Relaxed structures: R3m InSe(0001) on Fm-3m CaF2(111)

1 cell of InSe(0001) on 1 of CaF2(111), with [11-20] along [10-1]; the film is strained by −4.6% and −4.6% in the plane and +3.0% along its normal. The learned potential PET-MAD placed the film on the substrate, for up to three pairs of terminations. DFT then relaxed up to 6 Å on each side of the interface, with the rest of the substrate held and the rest of the film rigid, and the same atoms of each slab alone.

The interface (6 Ca, 12 F, 6 In and 6 Se atoms), relaxed in r2SCAN+rVV10:
30
Lattice="3.8374 0 0 -1.9187 3.3233 0 0 0 56" pbc="T T F"
F 0.004 0.002 6.654
Ca 1.921 1.106 7.463
F 0.004 2.216 8.254
F 1.919 1.107 9.796
Ca -0.004 2.215 10.58
F 1.919 3.322 11.368
F 0 2.216 12.94
Ca 0 0 13.723
F 1.919 1.108 14.506
F 0 0 16.073
Ca 1.919 1.108 16.856
F 0 2.216 17.639
F 1.917 1.108 19.205
Ca -0.002 2.216 19.982
F 3.835 0.001 20.77
F -0.003 2.217 22.316
Ca 3.834 0.001 23.096
F 1.915 1.109 23.901
Se 3.82 0.006 26.478
In -0.018 2.222 27.833
In -0.018 2.222 30.607
Se 3.819 0.006 31.976
Se 1.905 1.115 35.147
In 3.823 0.007 36.517
In 3.819 0.006 39.291
Se 1.901 1.114 40.662
Se -0.014 2.223 43.834
In 1.905 1.115 45.204
In 1.908 1.119 47.978
Se -0.009 2.226 49.346

The strained slab of R3m InSe(0001) alone (6 In and 6 Se atoms), relaxed in r2SCAN+rVV10:
12
Lattice="3.8374 0 0 -1.9187 3.3233 0 0 0 36" pbc="T T F"
Se 3.821 0.009 6.561
In -0.017 2.224 7.93
In -0.021 2.22 10.702
Se 3.816 0.005 12.069
Se 1.902 1.114 15.24
In 3.82 0.006 16.61
In 3.816 0.005 19.384
Se 1.897 1.113 20.755
Se -0.017 2.222 23.927
In 1.901 1.114 25.297
In 1.905 1.119 28.07
Se -0.013 2.225 29.439
